Relaxed structures from a DFT study of an adlayer of OH on Si-terminated CoSi2(111)

They can include metastable forms and reference structures, such as a clean host or a free molecule. Learned potentials proposed many of the starting structures, and made any amorphous part.

A slab (Co36H6O6Si72), relaxed in rev-vdW-DF2 with the first 54 atoms held:
120
Lattice="11.3475 0 0 -5.6737 9.8272 0 0 0 27.5" pbc="T T F"
Si 0 2.184 6
Si 3.783 2.184 6
Si 7.565 2.184 6
Si -1.891 5.46 6
Si 1.891 5.46 6
Si 5.674 5.46 6
Si -3.782 8.735 6
Si 0 8.735 6
Si 3.783 8.735 6
Co 1.891 1.092 6.772
Co 5.674 1.092 6.772
Co 9.456 1.092 6.772
Co 0 4.368 6.772
Co 3.783 4.368 6.772
Co 7.565 4.368 6.772
Co -1.891 7.643 6.772
Co 1.891 7.643 6.772
Co 5.674 7.643 6.772
Si 0 0 7.544
Si 3.783 0 7.544
Si 7.565 0 7.544
Si -1.891 3.276 7.544
Si 1.891 3.276 7.544
Si 5.674 3.276 7.544
Si -3.783 6.552 7.544
Si 0 6.552 7.544
Si 3.783 6.552 7.544
Si 1.891 1.092 9.088
Si 5.674 1.092 9.088
Si 9.456 1.092 9.088
Si 0 4.368 9.088
Si 3.783 4.368 9.088
Si 7.565 4.368 9.088
Si -1.891 7.643 9.088
Si 1.891 7.643 9.088
Si 5.674 7.643 9.088
Co 0 0 9.861
Co 3.783 0 9.861
Co 7.565 0 9.861
Co -1.891 3.276 9.861
Co 1.891 3.276 9.861
Co 5.674 3.276 9.861
Co -3.783 6.552 9.861
Co 0 6.552 9.861
Co 3.783 6.552 9.861
Si 0 2.184 10.633
Si 3.783 2.184 10.633
Si 7.565 2.184 10.633
Si -1.891 5.46 10.633
Si 1.891 5.46 10.633
Si 5.674 5.46 10.633
Si -3.782 8.735 10.633
Si 0 8.735 10.633
Si 3.783 8.735 10.633
Si 1.89 3.256 12.13
Si -0.001 6.532 12.13
Si -1.892 9.808 12.13
Si 9.407 3.224 12.18
Si 5.697 3.271 12.17
Si 3.806 6.547 12.17
Si 7.516 6.499 12.18
Si 1.915 9.823 12.17
Si 5.624 9.775 12.18
Co -0.029 2.146 12.895
Co -1.92 5.422 12.895
Co -3.811 8.697 12.895
Co 3.745 2.145 12.992
Co 1.854 5.421 12.992
Co -0.038 8.697 12.992
Co 7.555 2.162 13.122
Co 5.663 5.438 13.122
Co 3.772 8.713 13.122
Si 1.853 1.053 13.502
Si 5.644 1.061 13.519
Si -0.038 4.328 13.502
Si 3.752 4.337 13.519
Si -1.929 7.604 13.502
Si 1.861 7.612 13.519
Si 9.502 1.105 13.733
Si 7.611 4.381 13.734
Si 5.72 7.657 13.734
Si 0.452 2.418 15.185
Si -1.44 5.694 15.185
Si -3.331 8.969 15.185
Si 4.286 2.46 15.29
Si 2.395 5.735 15.291
Si 0.504 9.011 15.29
Si 8.094 2.473 15.434
Si 6.203 5.748 15.434
Si 4.312 9.024 15.434
Co 6.203 1.382 15.639
Co 4.312 4.657 15.639
Co 2.421 7.933 15.639
Co 2.401 1.359 15.661
Co 0.51 4.635 15.661
Co -1.381 7.911 15.661
Co 9.976 1.375 16.012
Co 8.085 4.65 16.013
Co 6.194 7.926 16.013
Si 0.58 0.316 16.616
Si 4.277 0.277 16.586
Si -1.311 3.592 16.616
Si 2.386 3.552 16.586
Si 0.495 6.828 16.586
Si -3.202 6.868 16.616
Si 7.998 0.243 16.685
Si 6.107 3.519 16.685
Si 4.215 6.795 16.686
O 7.725 0.171 18.337
O 4.263 0.319 18.255
O 5.834 3.446 18.336
O 2.371 3.593 18.255
O 3.941 6.721 18.337
O 0.481 6.871 18.255
H 3.036 3.015 18.676
H 1.148 6.296 18.676
H -0.745 9.57 18.676
H 6.224 2.668 18.778
H 4.332 5.943 18.778
H 2.441 9.221 18.779

A slab (Co36H6O6Si72), relaxed in rev-vdW-DF2 with the first 54 atoms held:
120
Lattice="11.3475 0 0 -5.6737 9.8272 0 0 0 27.5" pbc="T T F"
Si 0 2.184 6
Si 3.783 2.184 6
Si 7.565 2.184 6
Si -1.891 5.46 6
Si 1.891 5.46 6
Si 5.674 5.46 6
Si -3.782 8.735 6
Si 0 8.735 6
Si 3.783 8.735 6
Co 1.891 1.092 6.772
Co 5.674 1.092 6.772
Co 9.456 1.092 6.772
Co 0 4.368 6.772
Co 3.783 4.368 6.772
Co 7.565 4.368 6.772
Co -1.891 7.643 6.772
Co 1.891 7.643 6.772
Co 5.674 7.643 6.772
Si 0 0 7.544
Si 3.783 0 7.544
Si 7.565 0 7.544
Si -1.891 3.276 7.544
Si 1.891 3.276 7.544
Si 5.674 3.276 7.544
Si -3.783 6.552 7.544
Si 0 6.552 7.544
Si 3.783 6.552 7.544
Si 1.891 1.092 9.088
Si 5.674 1.092 9.088
Si 9.456 1.092 9.088
Si 0 4.368 9.088
Si 3.783 4.368 9.088
Si 7.565 4.368 9.088
Si -1.891 7.643 9.088
Si 1.891 7.643 9.088
Si 5.674 7.643 9.088
Co 0 0 9.861
Co 3.783 0 9.861
Co 7.565 0 9.861
Co -1.891 3.276 9.861
Co 1.891 3.276 9.861
Co 5.674 3.276 9.861
Co -3.783 6.552 9.861
Co 0 6.552 9.861
Co 3.783 6.552 9.861
Si 0 2.184 10.633
Si 3.783 2.184 10.633
Si 7.565 2.184 10.633
Si -1.891 5.46 10.633
Si 1.891 5.46 10.633
Si 5.674 5.46 10.633
Si -3.782 8.735 10.633
Si 0 8.735 10.633
Si 3.783 8.735 10.633
Si -1.865 3.267 12.184
Si 1.919 3.268 12.182
Si 5.694 3.281 12.179
Si -3.76 6.538 12.191
Si 0.026 6.532 12.171
Si 3.812 6.53 12.18
Si -5.646 9.815 12.183
Si -1.871 9.825 12.169
Si 1.92 9.82 12.166
Co 0.023 2.173 12.925
Co -3.76 8.731 12.947
Co 3.799 2.19 12.963
Co 7.591 2.181 12.964
Co -1.867 5.446 12.954
Co 1.916 5.438 12.963
Co 5.698 5.452 12.984
Co 0.02 8.724 12.963
Co 3.807 8.729 12.961
Si 5.687 1.089 13.577
Si -1.876 7.636 13.638
Si 1.908 7.629 13.593
Si 1.914 1.093 13.682
Si 9.476 1.088 13.662
Si 0.023 4.359 13.686
Si 3.805 4.371 13.738
Si 7.579 4.362 13.688
Si 5.69 7.638 13.67
Si 0 2.172 15.209
Si 3.78 2.21 15.287
Si 7.605 2.195 15.299
Si -1.86 5.437 15.27
Si 1.902 5.425 15.287
Si 5.672 5.454 15.328
Si -0.021 8.714 15.316
Si 3.808 8.748 15.293
Si -3.767 8.769 15.262
Co 5.692 1.093 15.795
Co 1.894 7.634 15.81
Co -1.908 7.629 15.896
Co 1.907 1.126 15.987
Co 9.479 1.097 15.955
Co 0.028 4.341 15.995
Co 3.804 4.399 16.044
Co 7.58 4.367 15.989
Co 5.699 7.667 15.957
Si 0.033 0.034 16.628
Si -1.859 3.28 16.645
Si -3.772 6.563 16.607
Si 1.875 9.818 16.628
Si 3.781 0.003 16.69
Si 1.836 3.237 16.745
Si 5.702 3.23 16.682
Si 0.002 6.54 16.678
Si 3.793 6.624 16.67
O 2.873 3.923 17.955
O 4.077 0.027 18.339
O 5.439 3.007 18.343
O 0.032 6.849 18.336
O 3.561 6.783 18.323
O 1.753 9.747 18.296
H 3.582 3.355 18.36
H -0.995 9.142 18.64
H 5.657 2.112 18.672
H 3.192 5.967 18.718
H 2.194 8.973 18.7
H -0.111 6.063 18.894

A slab (Co36H6O6Si72), relaxed in rev-vdW-DF2 with the first 54 atoms held:
120
Lattice="11.3475 0 0 -5.6737 9.8272 0 0 0 27.5" pbc="T T F"
Si 0 2.184 6
Si 3.783 2.184 6
Si 7.565 2.184 6
Si -1.891 5.46 6
Si 1.891 5.46 6
Si 5.674 5.46 6
Si -3.782 8.735 6
Si 0 8.735 6
Si 3.783 8.735 6
Co 1.891 1.092 6.772
Co 5.674 1.092 6.772
Co 9.456 1.092 6.772
Co 0 4.368 6.772
Co 3.783 4.368 6.772
Co 7.565 4.368 6.772
Co -1.891 7.643 6.772
Co 1.891 7.643 6.772
Co 5.674 7.643 6.772
Si 0 0 7.544
Si 3.783 0 7.544
Si 7.565 0 7.544
Si -1.891 3.276 7.544
Si 1.891 3.276 7.544
Si 5.674 3.276 7.544
Si -3.783 6.552 7.544
Si 0 6.552 7.544
Si 3.783 6.552 7.544
Si 1.891 1.092 9.088
Si 5.674 1.092 9.088
Si 9.456 1.092 9.088
Si 0 4.368 9.088
Si 3.783 4.368 9.088
Si 7.565 4.368 9.088
Si -1.891 7.643 9.088
Si 1.891 7.643 9.088
Si 5.674 7.643 9.088
Co 0 0 9.861
Co 3.783 0 9.861
Co 7.565 0 9.861
Co -1.891 3.276 9.861
Co 1.891 3.276 9.861
Co 5.674 3.276 9.861
Co -3.783 6.552 9.861
Co 0 6.552 9.861
Co 3.783 6.552 9.861
Si 0 2.184 10.633
Si 3.783 2.184 10.633
Si 7.565 2.184 10.633
Si -1.891 5.46 10.633
Si 1.891 5.46 10.633
Si 5.674 5.46 10.633
Si -3.782 8.735 10.633
Si 0 8.735 10.633
Si 3.783 8.735 10.633
Si -1.882 3.273 12.131
Si 1.928 3.257 12.149
Si 5.691 3.264 12.142
Si 0.016 6.54 12.133
Si 3.814 6.533 12.141
Si -5.643 9.812 12.15
Si -1.871 9.817 12.14
Si 1.908 9.819 12.134
Si -3.765 6.545 12.15
Co 0.026 2.174 12.971
Co 3.809 2.164 13.04
Co 7.597 2.171 13.017
Co -1.864 5.447 13.02
Co 1.925 5.437 12.995
Co 5.695 5.445 13.038
Co -3.759 8.733 13.036
Co 0.029 8.713 13.018
Co 3.815 8.719 12.996
Si 5.694 1.083 13.523
Si 9.466 1.085 13.519
Si 0.011 4.364 13.511
Si 7.574 4.359 13.546
Si -1.88 7.641 13.543
Si 1.909 7.634 13.503
Si 1.892 1.105 13.587
Si 3.79 4.358 13.568
Si 5.678 7.64 13.562
Si -0.656 2.564 15.202
Si 1.219 5.865 15.223
Si 3.094 9.108 15.246
Si 3.128 2.567 15.298
Si 6.912 2.572 15.297
Si -2.553 5.843 15.26
Si 4.971 5.844 15.287
Si -4.448 9.147 15.258
Si -0.687 9.129 15.279
Co 5.002 1.493 15.603
Co 8.789 1.486 15.641
Co -0.682 4.755 15.633
Co 1.183 8.048 15.588
Co 3.073 4.771 15.698
Co 6.859 4.779 15.656
Co -2.595 8.043 15.66
Co 4.985 8.051 15.699
Co 1.213 1.495 15.778
Si 10.652 0.403 16.5
Si 1.196 3.694 16.502
Si 6.891 6.943 16.484
Si 6.847 0.387 16.608
Si 4.999 3.653 16.627
Si 8.781 3.691 16.61
Si -0.672 6.955 16.605
Si 3.035 6.966 16.618
Si 3.124 0.398 16.651
O 3.286 0.427 18.313
O 6.86 0.361 18.277
O 5.096 3.576 18.296
O 8.855 3.774 18.274
O -0.66 6.989 18.277
O 3.012 7.077 18.283
H 4.734 2.746 18.664
H 8.093 3.38 18.74
H -1.079 6.212 18.693
H 1.508 9.352 18.665
H -1.879 9.51 18.687
H 3.335 6.296 18.765

A slab (Co36H9O9Si72), relaxed in rev-vdW-DF2 with the first 54 atoms held:
126
Lattice="11.3475 0 0 -5.6737 9.8272 0 0 0 27.5" pbc="T T F"
Si 0 2.184 6
Si 3.783 2.184 6
Si 7.565 2.184 6
Si -1.891 5.46 6
Si 1.891 5.46 6
Si 5.674 5.46 6
Si -3.782 8.735 6
Si 0 8.735 6
Si 3.783 8.735 6
Co 1.891 1.092 6.772
Co 5.674 1.092 6.772
Co 9.456 1.092 6.772
Co 0 4.368 6.772
Co 3.783 4.368 6.772
Co 7.565 4.368 6.772
Co -1.891 7.643 6.772
Co 1.891 7.643 6.772
Co 5.674 7.643 6.772
Si 0 0 7.544
Si 3.783 0 7.544
Si 7.565 0 7.544
Si -1.891 3.276 7.544
Si 1.891 3.276 7.544
Si 5.674 3.276 7.544
Si -3.783 6.552 7.544
Si 0 6.552 7.544
Si 3.783 6.552 7.544
Si 1.891 1.092 9.088
Si 5.674 1.092 9.088
Si 9.456 1.092 9.088
Si 0 4.368 9.088
Si 3.783 4.368 9.088
Si 7.565 4.368 9.088
Si -1.891 7.643 9.088
Si 1.891 7.643 9.088
Si 5.674 7.643 9.088
Co 0 0 9.861
Co 3.783 0 9.861
Co 7.565 0 9.861
Co -1.891 3.276 9.861
Co 1.891 3.276 9.861
Co 5.674 3.276 9.861
Co -3.783 6.552 9.861
Co 0 6.552 9.861
Co 3.783 6.552 9.861
Si 0 2.184 10.633
Si 3.783 2.184 10.633
Si 7.565 2.184 10.633
Si -1.891 5.46 10.633
Si 1.891 5.46 10.633
Si 5.674 5.46 10.633
Si -3.782 8.735 10.633
Si 0 8.735 10.633
Si 3.783 8.735 10.633
Si 1.893 3.252 12.14
Si 5.675 3.252 12.14
Si 9.458 3.252 12.14
Si 0.002 6.528 12.14
Si 3.784 6.528 12.14
Si 7.567 6.528 12.14
Si -1.89 9.804 12.14
Si 1.893 9.803 12.14
Si 5.675 9.804 12.14
Co -0.009 2.157 13.016
Co 3.774 2.157 13.016
Co 7.556 2.157 13.016
Co -1.9 5.433 13.016
Co 1.882 5.433 13.016
Co 5.665 5.433 13.016
Co -3.791 8.709 13.016
Co -0.009 8.709 13.016
Co 3.774 8.709 13.016
Si 1.892 1.074 13.542
Si 5.674 1.074 13.542
Si 9.457 1.074 13.542
Si 0.001 4.35 13.542
Si 3.783 4.35 13.542
Si 7.565 4.35 13.542
Si -1.891 7.626 13.542
Si 1.892 7.626 13.542
Si 5.674 7.626 13.542
Si 0.738 2.58 15.3
Si 4.521 2.58 15.3
Si 8.303 2.58 15.299
Si -1.153 5.856 15.299
Si 2.63 5.856 15.3
Si 6.412 5.856 15.3
Si -3.044 9.132 15.299
Si 0.738 9.132 15.3
Si 4.521 9.132 15.3
Co 2.649 1.497 15.611
Co 6.431 1.497 15.61
Co 10.214 1.497 15.611
Co 0.758 4.773 15.611
Co 4.54 4.773 15.611
Co 8.322 4.773 15.611
Co -1.134 8.049 15.611
Co 2.649 8.049 15.611
Co 6.431 8.049 15.61
Si 0.744 0.416 16.622
Si 4.526 0.416 16.622
Si 8.309 0.416 16.622
Si -1.147 3.692 16.622
Si 2.635 3.691 16.622
Si 6.418 3.691 16.622
Si -3.039 6.967 16.622
Si 0.744 6.967 16.622
Si 4.526 6.967 16.622
O 0.642 0.43 18.288
O 4.423 0.43 18.288
O 8.206 0.431 18.288
O -1.25 3.706 18.288
O 2.532 3.705 18.288
O 6.316 3.706 18.288
O -3.142 6.982 18.288
O 0.642 6.982 18.288
O 4.424 6.982 18.288
H -0.657 3.074 18.737
H 3.123 3.072 18.736
H 6.909 3.074 18.737
H -2.55 6.348 18.737
H 1.234 6.349 18.737
H 5.017 6.35 18.737
H -4.439 9.625 18.737
H -0.658 9.626 18.737
H 3.124 9.625 18.736

A slab (Co36H9O9Si72), relaxed in rev-vdW-DF2 with the first 54 atoms held:
126
Lattice="11.3475 0 0 -5.6737 9.8272 0 0 0 27.5" pbc="T T F"
Si 0 2.184 6
Si 3.783 2.184 6
Si 7.565 2.184 6
Si -1.891 5.46 6
Si 1.891 5.46 6
Si 5.674 5.46 6
Si -3.782 8.735 6
Si 0 8.735 6
Si 3.783 8.735 6
Co 1.891 1.092 6.772
Co 5.674 1.092 6.772
Co 9.456 1.092 6.772
Co 0 4.368 6.772
Co 3.783 4.368 6.772
Co 7.565 4.368 6.772
Co -1.891 7.643 6.772
Co 1.891 7.643 6.772
Co 5.674 7.643 6.772
Si 0 0 7.544
Si 3.783 0 7.544
Si 7.565 0 7.544
Si -1.891 3.276 7.544
Si 1.891 3.276 7.544
Si 5.674 3.276 7.544
Si -3.783 6.552 7.544
Si 0 6.552 7.544
Si 3.783 6.552 7.544
Si 1.891 1.092 9.088
Si 5.674 1.092 9.088
Si 9.456 1.092 9.088
Si 0 4.368 9.088
Si 3.783 4.368 9.088
Si 7.565 4.368 9.088
Si -1.891 7.643 9.088
Si 1.891 7.643 9.088
Si 5.674 7.643 9.088
Co 0 0 9.861
Co 3.783 0 9.861
Co 7.565 0 9.861
Co -1.891 3.276 9.861
Co 1.891 3.276 9.861
Co 5.674 3.276 9.861
Co -3.783 6.552 9.861
Co 0 6.552 9.861
Co 3.783 6.552 9.861
Si 0 2.184 10.633
Si 3.783 2.184 10.633
Si 7.565 2.184 10.633
Si -1.891 5.46 10.633
Si 1.891 5.46 10.633
Si 5.674 5.46 10.633
Si -3.782 8.735 10.633
Si 0 8.735 10.633
Si 3.783 8.735 10.633
Si 1.889 3.251 12.14
Si 5.672 3.251 12.14
Si 9.455 3.251 12.14
Si -0.001 6.528 12.14
Si 3.781 6.528 12.14
Si 7.564 6.528 12.14
Si -1.895 9.803 12.14
Si 1.887 9.803 12.14
Si 5.67 9.803 12.14
Co -0.014 2.156 13.015
Co 3.769 2.156 13.015
Co 7.551 2.156 13.015
Co -1.901 5.432 13.016
Co 1.882 5.432 13.016
Co 5.664 5.432 13.016
Co -3.799 8.708 13.018
Co -0.017 8.708 13.017
Co 3.766 8.708 13.018
Si 1.888 1.074 13.545
Si 5.67 1.074 13.544
Si 9.453 1.074 13.544
Si 0 4.349 13.542
Si 3.782 4.349 13.542
Si 7.565 4.349 13.543
Si -1.899 7.626 13.544
Si 1.884 7.626 13.544
Si 5.666 7.626 13.544
Si 0.732 2.58 15.298
Si 4.515 2.58 15.298
Si 8.297 2.58 15.298
Si -1.146 5.856 15.298
Si 2.637 5.856 15.297
Si 6.42 5.856 15.297
Si -3.071 9.13 15.308
Si 0.711 9.13 15.308
Si 4.494 9.13 15.308
Co 2.641 1.499 15.616
Co 6.423 1.499 15.616
Co 10.206 1.499 15.616
Co 0.763 4.773 15.61
Co 4.546 4.773 15.61
Co 8.328 4.773 15.611
Co -1.165 8.048 15.617
Co 2.617 8.048 15.618
Co 6.4 8.048 15.618
Si 0.728 0.414 16.625
Si 4.511 0.414 16.624
Si 8.293 0.414 16.624
Si -1.146 3.688 16.622
Si 2.637 3.688 16.622
Si 6.419 3.688 16.622
Si -3.029 6.953 16.627
Si 0.754 6.953 16.627
Si 4.536 6.953 16.627
O 0.624 0.429 18.29
O 4.408 0.43 18.29
O 8.189 0.43 18.29
O -1.17 3.715 18.294
O 2.613 3.717 18.293
O 6.393 3.714 18.293
O -3.1 6.972 18.293
O 0.682 6.972 18.293
O 4.464 6.97 18.293
H -0.691 2.976 18.713
H 3.094 2.978 18.713
H 6.872 2.974 18.712
H -3.43 6.148 18.697
H 0.352 6.147 18.696
H 4.135 6.145 18.695
H -4.529 9.564 18.739
H -0.744 9.565 18.739
H 3.037 9.566 18.739

A slab (Co36H9O9Si72), relaxed in rev-vdW-DF2 with the first 54 atoms held:
126
Lattice="11.3475 0 0 -5.6737 9.8272 0 0 0 27.5" pbc="T T F"
Si 0 2.184 6
Si 3.783 2.184 6
Si 7.565 2.184 6
Si -1.891 5.46 6
Si 1.891 5.46 6
Si 5.674 5.46 6
Si -3.782 8.735 6
Si 0 8.735 6
Si 3.783 8.735 6
Co 1.891 1.092 6.772
Co 5.674 1.092 6.772
Co 9.456 1.092 6.772
Co 0 4.368 6.772
Co 3.783 4.368 6.772
Co 7.565 4.368 6.772
Co -1.891 7.643 6.772
Co 1.891 7.643 6.772
Co 5.674 7.643 6.772
Si 0 0 7.544
Si 3.783 0 7.544
Si 7.565 0 7.544
Si -1.891 3.276 7.544
Si 1.891 3.276 7.544
Si 5.674 3.276 7.544
Si -3.783 6.552 7.544
Si 0 6.552 7.544
Si 3.783 6.552 7.544
Si 1.891 1.092 9.088
Si 5.674 1.092 9.088
Si 9.456 1.092 9.088
Si 0 4.368 9.088
Si 3.783 4.368 9.088
Si 7.565 4.368 9.088
Si -1.891 7.643 9.088
Si 1.891 7.643 9.088
Si 5.674 7.643 9.088
Co 0 0 9.861
Co 3.783 0 9.861
Co 7.565 0 9.861
Co -1.891 3.276 9.861
Co 1.891 3.276 9.861
Co 5.674 3.276 9.861
Co -3.783 6.552 9.861
Co 0 6.552 9.861
Co 3.783 6.552 9.861
Si 0 2.184 10.633
Si 3.783 2.184 10.633
Si 7.565 2.184 10.633
Si -1.891 5.46 10.633
Si 1.891 5.46 10.633
Si 5.674 5.46 10.633
Si -3.782 8.735 10.633
Si 0 8.735 10.633
Si 3.783 8.735 10.633
Si 9.459 3.249 12.14
Si 1.888 3.254 12.143
Si 5.671 3.253 12.139
Si 0.001 6.523 12.14
Si 3.779 6.527 12.143
Si 7.563 6.528 12.139
Si -1.897 9.805 12.138
Si 1.893 9.803 12.137
Si 5.671 9.807 12.142
Co -0.011 2.159 13.026
Co 3.767 2.159 13.012
Co 7.555 2.154 13.015
Co -1.901 5.431 13.017
Co 1.88 5.431 13.029
Co 5.659 5.432 13.014
Co -3.799 8.709 13.012
Co -0.012 8.708 13.005
Co 3.769 8.712 13.017
Si 5.667 1.074 13.526
Si 7.561 4.348 13.531
Si -1.897 7.628 13.533
Si 1.889 7.624 13.543
Si 5.669 7.627 13.542
Si 1.889 1.074 13.55
Si 9.457 1.075 13.555
Si 0 4.35 13.559
Si 3.782 4.35 13.557
Si 0.733 2.576 15.322
Si 4.516 2.579 15.293
Si 8.307 2.587 15.294
Si -1.156 5.871 15.29
Si 2.623 5.85 15.326
Si 6.403 5.854 15.286
Si -3.056 9.131 15.307
Si 0.735 9.131 15.276
Si 4.511 9.127 15.313
Co 2.646 1.489 15.623
Co 6.433 1.503 15.582
Co 10.206 1.494 15.636
Co 0.746 4.773 15.641
Co 4.535 4.767 15.639
Co 8.32 4.779 15.592
Co 2.636 8.045 15.613
Co 6.422 8.045 15.612
Co -1.147 8.066 15.593
Si 0.74 0.398 16.637
Si 4.565 0.424 16.617
Si 8.284 0.417 16.617
Si -1.167 3.714 16.63
Si 2.634 3.671 16.644
Si 6.429 3.697 16.616
Si -3.044 6.956 16.611
Si 0.728 6.969 16.631
Si 4.532 6.954 16.632
O 0.671 0.37 18.302
O 4.63 0.416 18.294
O 8.098 0.392 18.28
O 2.546 3.605 18.307
O 6.407 3.662 18.288
O -1.366 3.777 18.291
O -3.093 6.96 18.278
O 0.599 6.98 18.29
O 4.462 7.028 18.294
H 5.469 0.785 18.633
H 0.122 7.757 18.639
H 2.939 2.801 18.695
H 7.256 3.389 18.687
H -2.58 6.242 18.697
H -4.625 9.397 18.712
H 2.99 9.573 18.743
H -0.618 3.431 18.812
H 4.657 6.195 18.76

A slab (Co36H9O9Si72), relaxed in rev-vdW-DF2 with the first 54 atoms held:
126
Lattice="11.3475 0 0 -5.6737 9.8272 0 0 0 27.5" pbc="T T F"
Si 0 2.184 6
Si 3.783 2.184 6
Si 7.565 2.184 6
Si -1.891 5.46 6
Si 1.891 5.46 6
Si 5.674 5.46 6
Si -3.782 8.735 6
Si 0 8.735 6
Si 3.783 8.735 6
Co 1.891 1.092 6.772
Co 5.674 1.092 6.772
Co 9.456 1.092 6.772
Co 0 4.368 6.772
Co 3.783 4.368 6.772
Co 7.565 4.368 6.772
Co -1.891 7.643 6.772
Co 1.891 7.643 6.772
Co 5.674 7.643 6.772
Si 0 0 7.544
Si 3.783 0 7.544
Si 7.565 0 7.544
Si -1.891 3.276 7.544
Si 1.891 3.276 7.544
Si 5.674 3.276 7.544
Si -3.783 6.552 7.544
Si 0 6.552 7.544
Si 3.783 6.552 7.544
Si 1.891 1.092 9.088
Si 5.674 1.092 9.088
Si 9.456 1.092 9.088
Si 0 4.368 9.088
Si 3.783 4.368 9.088
Si 7.565 4.368 9.088
Si -1.891 7.643 9.088
Si 1.891 7.643 9.088
Si 5.674 7.643 9.088
Co 0 0 9.861
Co 3.783 0 9.861
Co 7.565 0 9.861
Co -1.891 3.276 9.861
Co 1.891 3.276 9.861
Co 5.674 3.276 9.861
Co -3.783 6.552 9.861
Co 0 6.552 9.861
Co 3.783 6.552 9.861
Si 0 2.184 10.633
Si 3.783 2.184 10.633
Si 7.565 2.184 10.633
Si -1.891 5.46 10.633
Si 1.891 5.46 10.633
Si 5.674 5.46 10.633
Si -3.782 8.735 10.633
Si 0 8.735 10.633
Si 3.783 8.735 10.633
Si 1.89 3.253 12.142
Si 5.672 3.251 12.139
Si 9.458 3.255 12.139
Si -0.001 6.529 12.142
Si 3.78 6.526 12.139
Si 7.566 6.53 12.139
Si -1.892 9.805 12.142
Si 1.889 9.802 12.139
Si 5.675 9.806 12.139
Co -0.011 2.16 13.018
Co 3.772 2.157 13.018
Co 7.553 2.157 13.012
Co -1.903 5.436 13.018
Co 1.88 5.433 13.018
Co 5.662 5.432 13.012
Co -3.794 8.712 13.018
Co -0.011 8.709 13.018
Co 3.771 8.708 13.012
Si 5.674 1.073 13.546
Si 9.454 1.074 13.535
Si 3.782 4.349 13.546
Si 7.563 4.35 13.535
Si -0.002 4.354 13.55
Si -1.893 7.63 13.55
Si 1.891 7.625 13.546
Si 5.672 7.625 13.536
Si 1.889 1.079 13.55
Si 0.731 2.598 15.306
Si 4.526 2.57 15.307
Si 8.302 2.581 15.288
Si 2.634 5.846 15.307
Si -1.16 5.875 15.306
Si 6.411 5.857 15.288
Si -3.052 9.15 15.306
Si 0.743 9.122 15.307
Si 4.52 9.132 15.288
Co 2.636 1.514 15.624
Co 6.436 1.49 15.615
Co 10.214 1.497 15.6
Co 0.745 4.79 15.623
Co 4.544 4.765 15.614
Co 8.323 4.774 15.6
Co 2.653 8.041 15.614
Co 6.432 8.049 15.601
Co -1.146 8.066 15.623
Si 0.73 0.418 16.618
Si 4.539 0.402 16.634
Si 8.319 0.421 16.622
Si -1.161 3.695 16.617
Si 2.647 3.678 16.634
Si 6.428 3.697 16.622
Si -3.052 6.971 16.618
Si 0.757 6.954 16.633
Si 4.536 6.972 16.622
O 4.494 0.34 18.299
O 0.579 0.404 18.282
O 8.273 0.405 18.291
O 2.602 3.616 18.299
O -1.31 3.683 18.282
O 6.381 3.686 18.291
O 0.712 6.892 18.299
O -3.197 6.961 18.283
O 4.489 6.958 18.29
H 4.392 1.207 18.736
H -0.692 3.084 18.742
H 7.138 3.228 18.706
H 2.497 4.484 18.734
H -2.577 6.363 18.742
H 5.237 6.487 18.704
H 0.612 7.759 18.735
H -4.482 9.626 18.742
H 3.355 9.771 18.704
